Relaxed crystal structures

Sr4ZnO5 (P-3m1), relaxed in r2SCAN:
{"group": "P-3m1", "cell": {"a": 3.643, "c": 15.307}, "sites": [["Sr", "2d", "1/3", "2/3", 0.1993], ["Sr", "2d", "1/3", "2/3", 0.4023], ["Zn", "1a", 0, 0, 0], ["O", "1b", 0, 0, 0.5], ["O", "2c", 0, 0, 0.1137], ["O", "2d", "1/3", "2/3", 0.699]]}

Sr4ZnO5 (Pnma), relaxed in r2SCAN:
{"group": "Pnma", "cell": {"a": 5.239, "b": 23.995, "c": 5.207}, "sites": [["Zn", "4c", 0.2172, 0.25, 0.9393], ["O", "4c", 0.8507, 0.25, 0.9113], ["O", "8d", 0.2571, 0.1626, 0.0112], ["Sr", "8d", 0.7392, 0.1597, 0.0074], ["Sr", "8d", 0.2485, 0.0536, -0.0006], ["O", "8d", 0.7515, 0.0519, -0.0023]]}

Sr4ZnO5 (Pnma), relaxed in r2SCAN:
{"group": "Pnma", "cell": {"a": 5.239, "b": 3.584, "c": 34.65}, "sites": [["Zn", "4c", 0.2839, 0.25, 0.2789], ["O", "4c", 0.6468, 0.25, 0.2712], ["O", "4c", 0.2393, 0.75, 0.3142], ["Sr", "4c", 0.7562, 0.75, 0.3134], ["Sr", "4c", 0.2513, 0.25, 0.3688], ["O", "4c", 0.7488, 0.25, 0.369], ["O", "4c", 0.2499, 0.75, 0.4203], ["Sr", "4c", 0.7503, 0.75, 0.4205], ["Sr", "4c", 0.2501, 0.25, 0.4738], ["O", "4c", 0.75, 0.25, 0.474]]}

Sr4ZnO5 (Pmn21), relaxed in r2SCAN:
{"group": "Pmn2_1", "cell": {"a": 3.59, "b": 69.347, "c": 5.17}, "sites": [["Zn", "2a", 0, 0.0049, -0.0009], ["O", "2a", 0, 0.0056, 0.3858], ["Zn", "2a", 0, 0.0329, 0.5], ["O", "2a", 0, 0.032, 0.884], ["Zn", "2a", 0, -0.0429, 0.4933], ["O", "2a", 0, -0.0442, 0.8827], ["Zn", "2a", 0, -0.0708, 0.0091], ["O", "2a", 0, -0.0691, 0.3789], ["Sr", "2a", 0, 0.0896, 0.9742], ["O", "2a", 0, 0.0883, 0.4567], ["Sr", "2a", 0, -0.1166, 0.9696], ["O", "2a", 0, -0.1175, 0.4671], ["Sr", "2a", 0, 0.143, 0.9687], ["O", "2a", 0, 0.1424, 0.4683], ["Sr", "2a", 0, -0.1694, 0.9686], ["O", "2a", 0, -0.1697, 0.4683], ["Sr", "2a", 0, 0.1959, 0.9686], ["O", "2a", 0, 0.1957, 0.4684], ["Sr", "2a", 0, -0.2223, 0.9686], ["O", "2a", 0, -0.2224, 0.4685], ["Sr", "2a", 0, 0.2488, 0.9687], ["O", "2a", 0, 0.2487, 0.4686], ["Sr", "2a", 0, -0.2752, 0.9687], ["O", "2a", 0, -0.2752, 0.4686], ["Sr", "2a", 0, 0.3016, 0.9688], ["O", "2a", 0, 0.3016, 0.4686], ["Sr", "2a", 0, -0.3281, 0.9688], ["O", "2a", 0, -0.3281, 0.4687], ["Sr", "2a", 0, 0.3545, 0.9688], ["O", "2a", 0, 0.3545, 0.4687], ["Sr", "2a", 0, -0.381, 0.9689], ["O", "2a", 0, -0.381, 0.4687], ["Sr", "2a", 0, 0.4074, 0.9689], ["O", "2a", 0, 0.4074, 0.4688], ["Sr", "2a", 0, -0.4339, 0.9689], ["O", "2a", 0, -0.4339, 0.4688], ["Sr", "2a", 0, 0.4603, 0.9689], ["O", "2a", 0, 0.4603, 0.4688], ["Sr", "2a", 0, -0.4868, 0.9689], ["O", "2a", 0, -0.4868, 0.4688]]}

Sr4ZnO5 (Cmcm), relaxed in r2SCAN:
{"group": "Cmcm", "cell": {"a": 3.537, "b": 11.733, "c": 15.902}, "sites": [["Sr", "4a", 0, 0, 0], ["Sr", "4c", 0, 0.4787, 0.25], ["Sr", "8f", 0, 0.2655, 0.5957], ["Zn", "4c", 0, 0.201, 0.25], ["O", "4c", 0, 0.7993, 0.25], ["O", "8f", 0, 0.0945, 0.1565], ["O", "8f", 0, 0.3607, 0.0429]]}

Sr4ZnO5 (Pca21), relaxed in r2SCAN:
{"group": "Pca2_1", "cell": {"a": 5.222, "b": 23.846, "c": 5.204}, "sites": [["Zn", "4a", 0.0558, 0.0378, 0], ["O", "4a", 0.0918, 0.0297, 0.3716], ["O", "4a", -0.0054, 0.1233, 0.9716], ["Sr", "4a", -0.0083, 0.1229, 0.4823], ["Sr", "4a", 0.0012, 0.231, 0.9767], ["O", "4a", 0.0006, 0.2315, 0.4747], ["O", "4a", 0, 0.3384, 0.9756], ["Sr", "4a", -0.0002, 0.3386, 0.4759], ["Sr", "4a", 0, 0.4462, 0.9758], ["O", "4a", 0, 0.4462, 0.4757]]}

Sr4ZnO5 (Pca21), no spin, relaxed in r2SCAN:
{"group": "Pca2_1", "cell": {"a": 5.206, "b": 47.917, "c": 5.182}, "sites": [["Zn", "4a", 0.066, 0.0167, 0], ["O", "4a", 0.077, 0.0188, 0.3786], ["Zn", "4a", -0.0645, 0.054, 0.5015], ["O", "4a", -0.0796, 0.0511, 0.8767], ["O", "4a", 0.0028, 0.0971, 0.4675], ["Sr", "4a", 0.0096, 0.0975, 0.9785], ["Sr", "4a", -0.0016, 0.1512, 0.4726], ["O", "4a", 0.0001, 0.1516, 0.9706], ["O", "4a", -0.0002, 0.2048, 0.4716], ["Sr", "4a", 0.0003, 0.2049, 0.9718], ["Sr", "4a", -0.0001, 0.2585, 0.4717], ["O", "4a", 0.0001, 0.2586, 0.9717], ["O", "4a", 0, 0.3122, 0.4718], ["Sr", "4a", 0, 0.3122, 0.9718], ["Sr", "4a", 0, 0.3659, 0.4718], ["O", "4a", 0, 0.3659, 0.9718], ["O", "4a", 0, 0.4195, 0.4718], ["Sr", "4a", 0, 0.4195, 0.9718], ["Sr", "4a", 0, 0.4732, 0.4718], ["O", "4a", 0, 0.4732, 0.9719]]}

Sr4ZnO5 (P21), relaxed in r2SCAN:
{"group": "P2_1", "cell": {"a": 8.227, "b": 5.211, "c": 23.786, "beta": 107.19}, "sites": [["Zn", "2a", -0.0378, -0.0078, 0.0316], ["O", "2a", -0.0642, 0.3631, 0.0243], ["Zn", "2a", -0.2952, 0.5, 0.0092], ["O", "2a", -0.2786, 0.8706, -0.002], ["Zn", "2a", 0.4132, 0.51, 0.0752], ["O", "2a", 0.4039, 0.881, 0.0682], ["Sr", "2a", -0.3081, 0.9838, 0.0918], ["O", "2a", -0.3236, 0.4639, 0.0914], ["Sr", "2a", 0.0385, 0.4751, 0.1236], ["O", "2a", 0.0264, 0.9595, 0.1226], ["Sr", "2a", 0.355, 0.9754, 0.1579], ["O", "2a", 0.3654, 0.4638, 0.1571], ["Sr", "2a", -0.3065, 0.4739, 0.198], ["O", "2a", -0.3037, 0.9723, 0.2005], ["Sr", "2a", 0.0209, 0.9707, 0.2319], ["O", "2a", 0.0237, 0.4686, 0.2313], ["Sr", "2a", 0.3526, 0.4709, 0.2676], ["O", "2a", 0.3503, 0.9692, 0.2675], ["Sr", "2a", -0.3186, 0.9714, 0.3037], ["O", "2a", -0.3186, 0.4711, 0.3041], ["Sr", "2a", 0.0133, 0.4703, 0.3392], ["O", "2a", 0.014, 0.97, 0.3393], ["Sr", "2a", 0.3433, 0.9704, 0.3748], ["O", "2a", 0.3432, 0.4702, 0.374], ["Sr", "2a", -0.326, 0.4707, 0.4109], ["O", "2a", -0.3259, 0.9706, 0.4115], ["Sr", "2a", 0.0042, 0.9704, 0.4464], ["O", "2a", 0.0045, 0.4702, 0.4462], ["Sr", "2a", 0.3348, 0.4705, 0.482], ["O", "2a", 0.3348, 0.9704, 0.482]]}

Sr4ZnO5 (P-1), relaxed in r2SCAN:
{"group": "P-1", "cell": {"a": 6.109, "b": 9.334, "c": 6.198, "alpha": 71.29, "beta": 98.32, "gamma": 106.25}, "sites": [["Zn", "2i", 0.0642, 0.8411, 0.108], ["Sr", "2i", 0.0058, 0.4032, 0.3054], ["Sr", "1b", 0, 0, 0.5], ["Sr", "2i", 0.5076, 0.7023, 0.3845], ["Sr", "2i", 0.502, 0.8961, 0.8014], ["Sr", "1e", 0.5, 0.5, 0], ["O", "2i", 0.2188, 0.6781, 0.045], ["O", "2i", 0.2737, 0.2519, 0.2738], ["O", "2i", 0.241, 0.8539, 0.4206], ["O", "2i", 0.2696, 0.469, 0.641], ["O", "2i", 0.2113, 0.0493, 0.875]]}

Sr4ZnO5 (Pca21), relaxed in r2SCAN:
{"group": "Pca2_1", "cell": {"a": 5.222, "b": 47.708, "c": 5.202}, "sites": [["O", "4a", 0.0057, 0.0272, 0.4701], ["Sr", "4a", 0.0092, 0.0271, 0.9815], ["Zn", "4a", -0.0562, 0.0697, 0.5004], ["O", "4a", -0.0905, 0.0737, 0.873], ["Zn", "4a", 0.0563, 0.1075, 0.0008], ["O", "4a", 0.0909, 0.1036, 0.3727], ["O", "4a", -0.0052, 0.1503, 0.972], ["Sr", "4a", -0.0085, 0.1502, 0.4826], ["Sr", "4a", 0.0013, 0.2042, 0.9771], ["O", "4a", 0.0005, 0.2044, 0.4749], ["O", "4a", 0, 0.2579, 0.9759], ["Sr", "4a", -0.0002, 0.258, 0.4762], ["Sr", "4a", 0, 0.3117, 0.9762], ["O", "4a", 0, 0.3118, 0.476], ["O", "4a", 0, 0.3655, 0.976], ["Sr", "4a", 0, 0.3655, 0.4762], ["Sr", "4a", 0, 0.4193, 0.9762], ["O", "4a", 0, 0.4193, 0.476], ["O", "4a", 0, 0.4731, 0.9761], ["Sr", "4a", 0, 0.4731, 0.4762]]}

Sr4ZnO5 (C2/m), relaxed in r2SCAN:
{"group": "C2/m", "cell": {"a": 19.241, "b": 3.589, "c": 19.199, "beta": 104.36}, "sites": [["Sr", "2a", 0, 0, 0], ["Sr", "2c", 0, 0, 0.5], ["Sr", "4i", 0.0072, 0, 0.2279], ["Sr", "4i", 0.1744, 0, 0.0233], ["Sr", "4i", 0.1936, 0, 0.8297], ["Sr", "4i", 0.1977, 0, 0.5524], ["Sr", "4i", 0.2095, 0, 0.2893], ["Sr", "4i", 0.3979, 0, 0.6074], ["Sr", "4i", 0.4043, 0, 0.3392], ["Zn", "4i", 0.3664, 0, 0.846], ["Zn", "4i", 0.4071, 0, 0.1097], ["O", "4i", 0.0062, 0, 0.3659], ["O", "4i", 0.0576, 0, 0.9008], ["O", "4i", 0.1945, 0, 0.6857], ["O", "4i", 0.2013, 0, 0.1631], ["O", "4i", 0.2014, 0, 0.4203], ["O", "4i", 0.3045, 0, 0.0658], ["O", "4i", 0.3924, 0, 0.7514], ["O", "4i", 0.4011, 0, 0.4758], ["O", "4i", 0.4078, 0, 0.9462], ["O", "4i", 0.4098, 0, 0.2157]]}

Sr2ZnO3 (Pnma), relaxed in r2SCAN:
{"group": "Pnma", "cell": {"a": 7.222, "b": 3.485, "c": 13.918}, "sites": [["Zn", "4c", 0.1122, 0.25, 0.1248], ["Sr", "4c", 0.7196, 0.25, 0.0486], ["Sr", "4c", 0.4088, 0.75, 0.2175], ["O", "4c", 0.3631, 0.25, 0.071], ["O", "4c", 0.6655, 0.25, 0.2333], ["O", "4c", 0.9804, 0.75, 0.1]]}

Sr4ZnO5 (Pmc21), no spin, relaxed in r2SCAN:
{"group": "Pmc2_1", "cell": {"a": 3.558, "b": 48.526, "c": 7.262}, "sites": [["Zn", "2a", 0, 0.0355, 0.0131], ["Sr", "2a", 0, 0.0574, 0.6206], ["Sr", "2b", 0.5, 0.0092, 0.3089], ["O", "2a", 0, 0.0511, 0.2622], ["O", "2a", 0, 0.0051, 0.5661], ["O", "2b", 0.5, 0.0425, 0.8858], ["Zn", "2b", 0.5, 0.1065, 0.7851], ["Sr", "2b", 0.5, 0.0845, 0.1781], ["Sr", "2a", 0, 0.1328, 0.4894], ["O", "2b", 0.5, 0.0909, 0.5361], ["O", "2b", 0.5, 0.137, 0.2321], ["O", "2a", 0, 0.0994, 0.9127], ["Sr", "2a", 0, 0.151, 0.99], ["O", "2b", 0.5, 0.147, 0.7326], ["Zn", "2b", 0.5, 0.1778, 0.2858], ["O", "2a", 0, 0.1842, 0.4139], ["O", "2b", 0.5, 0.193, 0.0345], ["Sr", "2b", 0.5, 0.1994, 0.6778], ["Sr", "2a", 0, 0.2263, 0.1093], ["O", "2a", 0, 0.2334, 0.764], ["O", "2b", 0.5, 0.239, 0.3811], ["Zn", "2a", 0, 0.247, 0.513], ["Sr", "2b", 0.5, 0.2798, 0.8022], ["Sr", "2b", 0.5, 0.2888, 0.2945], ["O", "2a", 0, 0.2838, 0.0553], ["O", "2a", 0, 0.2878, 0.5464], ["Sr", "2a", 0, 0.339, 0.0441], ["Sr", "2a", 0, 0.3393, 0.5553], ["O", "2b", 0.5, 0.3401, 0.2988], ["O", "2b", 0.5, 0.3385, 0.8017], ["Sr", "2b", 0.5, 0.3926, 0.2995], ["Sr", "2b", 0.5, 0.393, 0.7999], ["O", "2a", 0, 0.3926, 0.0484], ["O", "2a", 0, 0.3929, 0.5509], ["Sr", "2a", 0, 0.4464, 0.05], ["Sr", "2a", 0, 0.4464, 0.5494], ["O", "2b", 0.5, 0.4465, 0.2995], ["O", "2b", 0.5, 0.4464, 0.7998], ["Sr", "2b", 0.5, 0.5, 0.2996], ["O", "2a", 0, 0.5, 0.0496]]}
